Relaxed crystal structures

Ca2Cu6As5 (I4/mmm), relaxed in r2SCAN:
{"group": "I4/mmm", "cell": {"a": 4.12, "c": 26.17}, "sites": [["Ca", "4e", 0, 0, 0.1478], ["Cu", "4d", 0, 0.5, 0.25], ["Cu", "8g", 0, 0.5, 0.0522], ["As", "2a", 0, 0, 0], ["As", "4e", 0, 0, 0.3007], ["As", "4e", 0, 0, 0.3975]]}

CaCu2As2 (I4/mmm), relaxed in r2SCAN:
{"group": "I4/mmm", "cell": {"a": 4.08, "c": 10.71}, "sites": [["Ca", "2a", 0, 0, 0], ["Cu", "4d", 0, 0.5, 0.25], ["As", "4e", 0, 0, 0.3761]]}

Ca5As3 (P63/mcm), relaxed in r2SCAN:
{"group": "P6_3/mcm", "cell": {"a": 8.478, "c": 6.784}, "sites": [["Ca", "4d", "1/3", "2/3", 0], ["Ca", "6g", 0.254, 0, 0.25], ["As", "6g", 0.6104, 0, 0.25]]}
